Relaxed structures: P6/mmm TiB2(0001) on Fm-3m Cu(111)

9 cells of TiB2(0001) on 13 of Cu(111), with [2-1-10] along [3-41]; the film is strained by +0.2% and +0.2% in the plane and +0.1% along its normal. The learned potential PET-MAD placed the film on the substrate, for up to three pairs of terminations. DFT then relaxed up to 6 Å on each side of the interface, with the rest of the substrate held and the rest of the film rigid, and the same atoms of each slab alone.

The interface (72 B, 78 Cu and 36 Ti atoms), relaxed in r2SCAN+rVV10:
186
Lattice="-2.5239 8.7432 0 -6.3098 -6.5574 0 0 0 38.4" pbc="T T F"
Cu -6.309 -3.648 7.448
Cu -3.785 -3.648 7.448
Cu -7.571 -1.462 7.448
Cu -5.047 -1.462 7.448
Cu -2.523 -1.462 7.448
Cu -6.309 0.724 7.448
Cu -3.785 0.724 7.448
Cu -1.261 0.724 7.448
Cu -7.571 2.909 7.448
Cu -5.047 2.909 7.448
Cu -2.523 2.909 7.448
Cu -3.785 5.095 7.448
Cu -2.523 7.281 7.448
Cu -6.31 -5.106 9.476
Cu -5.048 -2.92 9.476
Cu -6.31 -0.734 9.476
Cu -3.786 -0.734 9.476
Cu -1.262 -0.734 9.476
Cu -7.572 1.452 9.476
Cu -5.048 1.452 9.476
Cu -2.524 1.452 9.476
Cu -6.31 3.638 9.476
Cu -3.786 3.638 9.476
Cu -1.262 3.638 9.476
Cu -5.048 5.823 9.476
Cu -2.524 5.823 9.476
Cu -5.043 -4.369 11.508
Cu -6.305 -2.184 11.508
Cu -3.781 -2.184 11.508
Cu -7.567 0.002 11.508
Cu -5.043 0.002 11.508
Cu -2.519 0.002 11.508
Cu -8.829 2.188 11.508
Cu -6.305 2.188 11.508
Cu -3.781 2.188 11.508
Cu -1.257 2.188 11.508
Cu -5.043 4.374 11.508
Cu -2.519 4.374 11.508
Cu -3.781 6.559 11.508
Cu -6.303 -3.618 13.538
Cu -7.567 -1.433 13.547
Cu -3.798 0.73 13.549
Cu -1.254 0.728 13.534
Cu -2.536 2.922 13.535
Cu -3.784 -3.626 13.581
Cu -2.517 -1.451 13.576
Cu -5.041 -1.433 13.567
Cu -6.312 0.742 13.561
Cu -7.565 2.921 13.555
Cu -5.065 2.923 13.561
Cu -3.786 5.106 13.576
Cu -2.512 7.285 13.561
Cu -6.288 -5.055 15.537
Cu -2.518 1.437 15.52
Cu -1.292 3.69 15.527
Cu -5.06 -2.82 15.613
Cu -6.317 -0.681 15.626
Cu -3.749 -0.696 15.643
Cu -1.189 -0.734 15.596
Cu -7.551 1.479 15.625
Cu -5.063 1.456 15.611
Cu -3.843 3.612 15.593
Cu -6.349 3.677 15.645
Cu -5.042 5.84 15.649
Cu -2.519 5.818 15.641
Cu -1.286 2.239 17.454
Cu -3.716 1.924 17.637
Cu -6.099 -6.318 17.667
Cu -5.143 -4.086 17.687
Cu -6.595 -2.075 17.672
Cu -3.734 -2.097 17.746
Cu -5.063 -0.099 17.73
Cu -2.241 -0.03 17.663
Cu -7.638 0.114 17.74
Cu -6.195 2.185 17.734
Cu -2.741 4.216 17.665
Cu -5.159 4.352 17.743
Cu -3.734 6.512 17.735
Ti -5.391 -2.213 19.881
Ti -3.349 -0.051 19.883
Ti -6.262 0.69 19.895
Ti -1.201 2.143 19.868
Ti -4.182 2.9 19.877
Ti -7.08 3.588 19.88
Ti -2.044 5.097 19.886
Ti -4.998 5.791 19.897
Ti -2.896 7.947 19.881
B -6.26 -5.626 21.417
B -5.836 -3.928 21.417
B -4.155 -3.44 21.431
B -7.096 -2.709 21.415
B -3.736 -1.739 21.439
B -2.056 -1.25 21.429
B -6.677 -1.01 21.432
B -4.997 -0.523 21.438
B -7.942 0.206 21.44
B -1.636 0.447 21.413
B -4.578 1.18 21.429
B -2.895 1.666 21.411
B -7.524 1.902 21.431
B -5.839 2.393 21.436
B -2.47 3.364 21.411
B -5.417 4.09 21.438
B -3.731 4.58 21.43
B -3.314 6.277 21.437
Ti -5.42 -2.227 23.044
Ti -3.312 -0.034 23.043
Ti -6.258 0.691 23.048
Ti -1.212 2.148 23.035
Ti -4.15 2.876 23.044
Ti -7.104 3.605 23.045
Ti -2.05 5.059 23.045
Ti -4.997 5.791 23.048
Ti -2.897 7.98 23.046
B -6.259 -5.624 24.651
B -5.838 -3.924 24.651
B -4.155 -3.438 24.651
B -7.1 -2.71 24.651
B -3.735 -1.738 24.651
B -2.052 -1.253 24.651
B -6.679 -1.01 24.651
B -4.997 -0.524 24.651
B -7.941 0.205 24.651
B -1.631 0.448 24.651
B -4.576 1.176 24.651
B -2.893 1.662 24.651
B -7.521 1.905 24.651
B -5.838 2.39 24.651
B -2.473 3.362 24.651
B -5.417 4.09 24.651
B -3.735 4.576 24.651
B -3.314 6.276 24.651
Ti -5.417 -2.224 26.262
Ti -3.314 -0.038 26.262
Ti -6.259 0.69 26.262
Ti -1.211 2.148 26.262
Ti -4.155 2.876 26.262
Ti -7.1 3.605 26.262
Ti -2.052 5.062 26.262
Ti -4.997 5.791 26.262
Ti -2.893 7.976 26.262
B -6.259 -5.625 27.862
B -5.839 -3.925 27.862
B -4.156 -3.439 27.862
B -7.1 -2.711 27.862
B -3.735 -1.739 27.862
B -2.052 -1.254 27.862
B -6.68 -1.01 27.862
B -4.997 -0.525 27.862
B -7.942 0.204 27.862
B -1.632 0.447 27.862
B -4.577 1.175 27.862
B -2.894 1.661 27.862
B -7.521 1.904 27.862
B -5.838 2.389 27.862
B -2.473 3.361 27.862
B -5.418 4.09 27.862
B -3.735 4.575 27.862
B -3.315 6.276 27.862
Ti -5.419 -2.226 29.499
Ti -3.316 -0.041 29.499
Ti -6.26 0.688 29.499
Ti -1.212 2.145 29.499
Ti -4.157 2.874 29.499
Ti -7.102 3.602 29.499
Ti -2.054 5.06 29.499
Ti -4.998 5.788 29.499
Ti -2.895 7.974 29.499
B -6.26 -5.627 30.99
B -5.841 -3.926 30.99
B -4.157 -3.442 30.99
B -7.101 -2.713 30.99
B -3.738 -1.74 30.99
B -2.054 -1.256 30.99
B -6.682 -1.011 30.99
B -4.998 -0.527 30.99
B -7.943 0.201 30.99
B -1.634 0.446 30.99
B -4.579 1.174 30.99
B -2.895 1.659 30.99
B -7.524 1.903 30.99
B -5.84 2.387 30.99
B -2.476 3.36 30.99
B -5.42 4.089 30.99
B -3.736 4.573 30.99
B -3.317 6.275 30.99

The strained slab of P6/mmm TiB2(0001) alone (72 B and 36 Ti atoms), relaxed in r2SCAN+rVV10:
108
Lattice="-2.5239 8.7432 0 -6.3098 -6.5574 0 0 0 25.6" pbc="T T F"
Ti -5.408 -2.232 7.27
Ti -3.304 -0.046 7.27
Ti -6.249 0.682 7.27
Ti -1.201 2.139 7.27
Ti -4.146 2.868 7.27
Ti -7.09 3.597 7.27
Ti -2.042 5.054 7.27
Ti -4.987 5.782 7.27
Ti -2.884 7.968 7.27
B -6.249 -5.631 8.8
B -5.829 -3.934 8.8
B -4.145 -3.445 8.8
B -7.09 -2.716 8.8
B -3.725 -1.748 8.8
B -2.042 -1.259 8.8
B -6.67 -1.019 8.8
B -4.987 -0.531 8.8
B -7.931 0.198 8.8
B -1.622 0.438 8.8
B -4.567 1.167 8.8
B -2.883 1.655 8.8
B -7.511 1.895 8.8
B -5.828 2.384 8.8
B -2.463 3.352 8.8
B -5.408 4.081 8.8
B -3.725 4.57 8.8
B -3.305 6.267 8.8
Ti -5.408 -2.232 10.416
Ti -3.304 -0.046 10.416
Ti -6.249 0.682 10.416
Ti -1.201 2.139 10.416
Ti -4.146 2.868 10.416
Ti -7.09 3.597 10.416
Ti -2.042 5.054 10.416
Ti -4.987 5.782 10.416
Ti -2.884 7.968 10.416
B -6.249 -5.632 12.025
B -5.828 -3.932 12.025
B -4.146 -3.446 12.025
B -7.09 -2.718 12.025
B -3.725 -1.746 12.025
B -2.042 -1.261 12.025
B -6.67 -1.018 12.025
B -4.987 -0.532 12.025
B -7.932 0.197 12.025
B -1.622 0.439 12.025
B -4.566 1.168 12.025
B -2.884 1.654 12.025
B -7.511 1.897 12.025
B -5.828 2.382 12.025
B -2.463 3.354 12.025
B -5.408 4.082 12.025
B -3.725 4.568 12.025
B -3.304 6.268 12.025
Ti -5.408 -2.232 13.636
Ti -3.304 -0.046 13.636
Ti -6.249 0.682 13.636
Ti -1.201 2.139 13.636
Ti -4.146 2.868 13.636
Ti -7.09 3.597 13.636
Ti -2.042 5.054 13.636
Ti -4.987 5.782 13.636
Ti -2.884 7.968 13.636
B -6.249 -5.633 15.236
B -5.829 -3.933 15.236
B -4.146 -3.447 15.236
B -7.091 -2.719 15.236
B -3.726 -1.747 15.236
B -2.043 -1.262 15.236
B -6.67 -1.019 15.236
B -4.987 -0.533 15.236
B -7.932 0.196 15.236
B -1.622 0.439 15.236
B -4.567 1.167 15.236
B -2.884 1.653 15.236
B -7.511 1.896 15.236
B -5.829 2.381 15.236
B -2.464 3.353 15.236
B -5.408 4.082 15.236
B -3.725 4.567 15.236
B -3.305 6.267 15.236
Ti -5.409 -2.234 16.873
Ti -3.306 -0.049 16.873
Ti -6.251 0.68 16.873
Ti -1.203 2.137 16.873
Ti -4.147 2.866 16.873
Ti -7.092 3.594 16.873
Ti -2.044 5.051 16.873
Ti -4.989 5.78 16.873
Ti -2.886 7.966 16.873
B -6.25 -5.635 18.364
B -5.831 -3.934 18.364
B -4.147 -3.45 18.364
B -7.092 -2.721 18.364
B -3.728 -1.748 18.364
B -2.044 -1.264 18.364
B -6.673 -1.019 18.364
B -4.989 -0.535 18.364
B -7.933 0.193 18.364
B -1.625 0.438 18.364
B -4.569 1.166 18.364
B -2.885 1.65 18.364
B -7.514 1.895 18.364
B -5.83 2.379 18.364
B -2.466 3.352 18.364
B -5.411 4.081 18.364
B -3.727 4.565 18.364
B -3.307 6.267 18.364

The interface (72 B, 78 Cu and 36 Ti atoms), relaxed in r2SCAN+rVV10:
186
Lattice="-2.5239 8.7432 0 -6.3098 -6.5574 0 0 0 38.4" pbc="T T F"
Cu -6.309 -3.648 7.578
Cu -3.785 -3.648 7.578
Cu -7.571 -1.462 7.578
Cu -5.047 -1.462 7.578
Cu -2.523 -1.462 7.578
Cu -6.309 0.724 7.578
Cu -3.785 0.724 7.578
Cu -1.261 0.724 7.578
Cu -7.571 2.909 7.578
Cu -5.047 2.909 7.578
Cu -2.523 2.909 7.578
Cu -3.785 5.095 7.578
Cu -2.523 7.281 7.578
Cu -6.31 -5.106 9.606
Cu -5.048 -2.92 9.606
Cu -6.31 -0.734 9.606
Cu -3.786 -0.734 9.606
Cu -1.262 -0.734 9.606
Cu -7.572 1.452 9.606
Cu -5.048 1.452 9.606
Cu -2.524 1.452 9.606
Cu -6.31 3.638 9.606
Cu -3.786 3.638 9.606
Cu -1.262 3.638 9.606
Cu -5.048 5.823 9.606
Cu -2.524 5.823 9.606
Cu -5.043 -4.369 11.638
Cu -6.305 -2.184 11.638
Cu -3.781 -2.184 11.638
Cu -7.567 0.002 11.638
Cu -5.043 0.002 11.638
Cu -2.519 0.002 11.638
Cu -8.829 2.188 11.638
Cu -6.305 2.188 11.638
Cu -3.781 2.188 11.638
Cu -1.257 2.188 11.638
Cu -5.043 4.374 11.638
Cu -2.519 4.374 11.638
Cu -3.781 6.559 11.638
Cu -6.31 -3.62 13.675
Cu -3.791 -3.626 13.676
Cu -7.581 -1.436 13.686
Cu -5.051 -1.439 13.712
Cu -2.546 -1.436 13.706
Cu -6.316 0.739 13.687
Cu -3.799 0.728 13.716
Cu -1.278 0.744 13.683
Cu -7.578 2.929 13.659
Cu -5.05 2.914 13.679
Cu -2.528 2.92 13.685
Cu -3.803 5.113 13.683
Cu -2.547 7.304 13.676
Cu -6.31 -5.068 15.688
Cu -5.035 -2.885 15.744
Cu -1.291 -0.692 15.745
Cu -7.588 1.488 15.691
Cu -6.309 3.661 15.691
Cu -3.774 3.654 15.719
Cu -1.247 3.682 15.714
Cu -5.068 5.865 15.742
Cu -2.542 5.863 15.715
Cu -6.297 -0.688 15.756
Cu -5.053 1.472 15.768
Cu -2.534 1.465 15.759
Cu -3.804 -0.699 15.861
Cu -6.317 -6.515 17.721
Cu -5.047 -4.365 17.731
Cu -7.586 0.023 17.724
Cu -6.348 2.217 17.741
Cu -1.268 2.23 17.72
Cu -5.036 4.39 17.703
Cu -2.511 4.409 17.732
Cu -6.295 -2.166 17.78
Cu -3.797 2.238 17.816
Cu -3.773 6.585 17.77
Cu -3.788 -2.204 17.943
Cu -2.492 0.024 17.982
Cu -5.086 0.075 18.048
B -7.629 2.848 19.607
B -2.167 5.985 19.639
B -5.928 -3.013 19.694
B -2.546 -1.999 19.691
B -5.514 -1.32 19.695
B -3.83 -0.797 19.699
B -6.786 -0.099 19.7
B -0.484 0.193 19.74
B -3.448 0.917 19.698
B -1.753 1.407 19.68
B -6.387 1.604 19.731
B -4.72 2.114 19.705
B -1.323 3.1 19.676
B -4.261 3.81 19.654
B -5.508 5.04 19.688
B -3.401 7.242 19.719
B -4.664 -4.207 19.755
B -2.583 4.299 19.782
Ti -6.366 -4.684 21.264
Ti -4.249 -2.498 21.259
Ti -7.201 -1.778 21.264
Ti -2.162 -0.303 21.257
Ti -5.108 0.404 21.256
Ti -8.048 1.141 21.263
Ti -3.01 2.598 21.264
Ti -5.947 3.326 21.263
Ti -3.839 5.518 21.264
B -4.681 -4.201 22.867
B -5.943 -2.987 22.866
B -2.578 -2.015 22.867
B -5.524 -1.288 22.867
B -3.841 -0.8 22.867
B -6.785 -0.072 22.866
B -0.477 0.171 22.866
B -3.422 0.9 22.867
B -1.738 1.387 22.867
B -6.366 1.626 22.866
B -4.685 2.114 22.867
B -7.627 2.843 22.864
B -1.318 3.085 22.867
B -4.262 3.814 22.866
B -2.58 4.3 22.868
B -5.524 5.029 22.866
B -2.159 5.998 22.865
B -3.42 7.217 22.866
Ti -6.365 -4.686 24.463
Ti -4.262 -2.5 24.463
Ti -7.206 -1.772 24.463
Ti -2.159 -0.315 24.463
Ti -5.103 0.414 24.463
Ti -8.048 1.143 24.463
Ti -3 2.6 24.463
Ti -5.944 3.328 24.463
Ti -3.841 5.514 24.463
B -4.683 -4.2 26.073
B -5.944 -2.986 26.073
B -2.579 -2.015 26.073
B -5.524 -1.286 26.073
B -3.841 -0.8 26.073
B -6.786 -0.072 26.073
B -0.476 0.171 26.073
B -3.421 0.9 26.073
B -1.738 1.385 26.073
B -6.365 1.628 26.073
B -4.683 2.114 26.073
B -7.627 2.843 26.073
B -1.317 3.086 26.073
B -4.262 3.814 26.073
B -2.579 4.3 26.073
B -5.524 5.028 26.073
B -2.159 6 26.073
B -3.421 7.214 26.073
Ti -6.366 -4.686 27.666
Ti -4.263 -2.501 27.666
Ti -7.207 -1.772 27.666
Ti -2.159 -0.315 27.666
Ti -5.104 0.414 27.666
Ti -8.048 1.142 27.666
Ti -3.001 2.6 27.666
Ti -5.945 3.328 27.666
Ti -3.842 5.514 27.666
B -4.685 -4.201 29.293
B -5.947 -2.987 29.293
B -2.582 -2.016 29.293
B -5.526 -1.287 29.293
B -3.844 -0.802 29.293
B -6.789 -0.073 29.293
B -0.478 0.17 29.293
B -3.423 0.899 29.293
B -1.741 1.384 29.293
B -6.368 1.627 29.293
B -4.685 2.113 29.293
B -7.63 2.841 29.293
B -1.32 3.085 29.293
B -4.264 3.813 29.293
B -2.582 4.299 29.293
B -5.527 5.027 29.293
B -2.161 5.999 29.293
B -3.423 7.213 29.293
Ti -6.368 -4.687 30.862
Ti -4.264 -2.501 30.862
Ti -7.209 -1.772 30.862
Ti -2.161 -0.315 30.862
Ti -5.106 0.413 30.862
Ti -8.05 1.142 30.862
Ti -3.002 2.599 30.862
Ti -5.947 3.328 30.862
Ti -3.844 5.514 30.862

The strained slab of P6/mmm TiB2(0001) alone (72 B and 36 Ti atoms), relaxed in r2SCAN+rVV10:
108
Lattice="-2.5239 8.7432 0 -6.3098 -6.5574 0 0 0 25.6" pbc="T T F"
B -4.682 -4.2 7.217
B -5.943 -2.985 7.217
B -2.578 -2.015 7.217
B -5.523 -1.286 7.217
B -3.84 -0.799 7.217
B -6.784 -0.071 7.217
B -0.475 0.171 7.217
B -3.42 0.9 7.217
B -1.736 1.387 7.217
B -6.364 1.628 7.217
B -4.681 2.115 7.217
B -7.626 2.844 7.217
B -1.316 3.085 7.217
B -4.261 3.814 7.217
B -2.578 4.301 7.217
B -5.522 5.03 7.217
B -2.158 6 7.217
B -3.419 7.216 7.217
Ti -6.364 -4.686 8.708
Ti -4.26 -2.5 8.708
Ti -7.205 -1.771 8.708
Ti -2.157 -0.314 8.708
Ti -5.102 0.415 8.707
Ti -8.046 1.143 8.708
Ti -2.998 2.6 8.708
Ti -5.943 3.329 8.708
Ti -3.84 5.515 8.707
B -4.681 -4.201 10.357
B -5.943 -2.984 10.357
B -2.578 -2.015 10.357
B -5.523 -1.286 10.357
B -3.84 -0.799 10.357
B -6.784 -0.07 10.357
B -0.475 0.171 10.357
B -3.419 0.899 10.357
B -1.736 1.387 10.357
B -6.364 1.628 10.357
B -4.681 2.116 10.357
B -7.625 2.844 10.357
B -1.316 3.085 10.357
B -4.261 3.814 10.357
B -2.578 4.302 10.357
B -5.522 5.03 10.357
B -2.157 6 10.357
B -3.419 7.216 10.357
Ti -6.364 -4.685 11.965
Ti -4.26 -2.499 11.965
Ti -7.205 -1.771 11.965
Ti -2.157 -0.314 11.965
Ti -5.102 0.415 11.965
Ti -8.046 1.144 11.965
Ti -2.998 2.601 11.965
Ti -5.943 3.329 11.965
Ti -3.84 5.515 11.965
B -4.681 -4.199 13.576
B -5.943 -2.985 13.576
B -2.578 -2.014 13.576
B -5.522 -1.285 13.576
B -3.84 -0.799 13.576
B -6.784 -0.071 13.576
B -0.474 0.172 13.576
B -3.419 0.901 13.576
B -1.736 1.386 13.576
B -6.364 1.629 13.576
B -4.681 2.115 13.576
B -7.626 2.844 13.576
B -1.316 3.087 13.576
B -4.26 3.815 13.576
B -2.578 4.301 13.576
B -5.522 5.029 13.576
B -2.157 6.001 13.576
B -3.419 7.215 13.576
Ti -6.364 -4.685 15.169
Ti -4.261 -2.5 15.169
Ti -7.206 -1.771 15.169
Ti -2.158 -0.314 15.169
Ti -5.102 0.415 15.169
Ti -8.047 1.143 15.169
Ti -2.999 2.601 15.169
Ti -5.944 3.329 15.169
Ti -3.84 5.515 15.169
B -4.683 -4.2 16.795
B -5.946 -2.986 16.795
B -2.58 -2.015 16.795
B -5.525 -1.286 16.795
B -3.842 -0.801 16.795
B -6.787 -0.072 16.795
B -0.477 0.171 16.795
B -3.421 0.9 16.795
B -1.739 1.385 16.795
B -6.366 1.628 16.795
B -4.684 2.114 16.795
B -7.628 2.842 16.795
B -1.318 3.086 16.795
B -4.263 3.814 16.795
B -2.58 4.3 16.795
B -5.525 5.028 16.795
B -2.159 6 16.795
B -3.422 7.214 16.795
Ti -6.366 -4.686 18.365
Ti -4.263 -2.5 18.365
Ti -7.207 -1.771 18.365
Ti -2.159 -0.314 18.365
Ti -5.104 0.415 18.365
Ti -8.049 1.143 18.365
Ti -3.001 2.6 18.365
Ti -5.945 3.329 18.365
Ti -3.842 5.515 18.365
